Relaxed point defects in NiSiO3 (C2/c)

Each is one defect in a periodic cell, named by the atoms that it adds and removes. Nearby atoms may have rearranged, and its site needn't be the most stable one. Unless it was free, the lattice is the bulk crystal's, which may come from another functional.

One Ni vacancy (Ni15O48Si16, net moment 0.7 μB), relaxed in r2SCAN+U:
79
Lattice="-10.0008 0 0.0189 -2.024 8.779 4.8935 0 17.558 0" pbc="T T T"
O -1.716 4.535 0.45
O -6.7 8.955 0.537
O -1.721 13.347 0.506
O -6.72 17.752 0.544
O -4.064 6.586 0.735
O -9.099 10.986 0.734
O -4.079 15.354 0.748
O -9.078 2.187 0.772
O -4.152 3.59 0.799
O -9.142 8.057 0.764
O -4.147 12.341 0.805
O -9.16 16.758 0.791
Si -3.332 7.991 1.018
Si -8.366 12.384 1.01
Si -3.353 16.757 1.025
Si -8.384 3.61 1.054
Ni -5.507 5.232 1.231
Ni -0.508 9.559 1.222
Ni -5.508 10.907 1.23
Ni -5.507 13.978 1.231
Ni -0.507 15.334 1.222
Ni -0.507 18.374 1.222
Ni -5.508 19.729 1.23
Si -2.63 3.611 1.408
Si -7.681 7.992 1.443
Si -7.662 16.756 1.437
Si -2.649 12.385 1.452
O -6.862 3.59 1.662
O -6.949 6.587 1.724
O -1.871 8.056 1.696
O -1.918 10.987 1.731
O -6.868 12.341 1.657
O -6.936 15.353 1.713
O -1.857 16.757 1.673
O -1.936 19.746 1.693
O -4.314 8.951 1.927
O -4.296 17.751 1.919
O -9.298 4.538 2.01
O -9.294 13.35 1.953
O -7.715 8.618 2.971
O -2.732 13.039 2.95
O -7.754 17.346 2.974
O -2.724 21.748 2.951
O -5.096 10.957 3.196
O -5.213 13.928 3.241
O -10.146 15.342 3.216
O -5.094 19.757 3.181
O -5.145 22.77 3.238
O -10.154 9.587 3.261
O -10.173 18.35 3.26
O -9.894 6.713 3.478
Si -4.361 9.555 3.455
Si -9.395 13.95 3.482
Si -4.378 18.346 3.453
Si -9.345 22.774 3.48
Ni -11.423 7.851 3.606
Ni -6.523 6.616 3.68
Ni -11.511 10.995 3.707
Ni -6.517 12.333 3.676
Ni -6.519 15.395 3.674
Ni -1.525 19.775 3.651
Ni -6.522 21.112 3.679
Ni -1.618 16.63 3.751
Si -8.661 9.565 3.902
Si -3.694 13.996 3.875
O -3.147 15.495 3.882
Si -8.677 18.334 3.9
Si -3.645 22.73 3.873
O -2.866 9.571 4.097
O -7.895 13.99 4.116
O -2.885 18.367 4.095
O -7.827 22.706 4.114
O -2.896 24.123 4.141
O -7.944 10.976 4.173
O -7.942 19.735 4.157
O -5.285 8.57 4.383
O -10.314 12.964 4.402
O -5.324 17.4 4.386
O -10.306 21.809 4.401
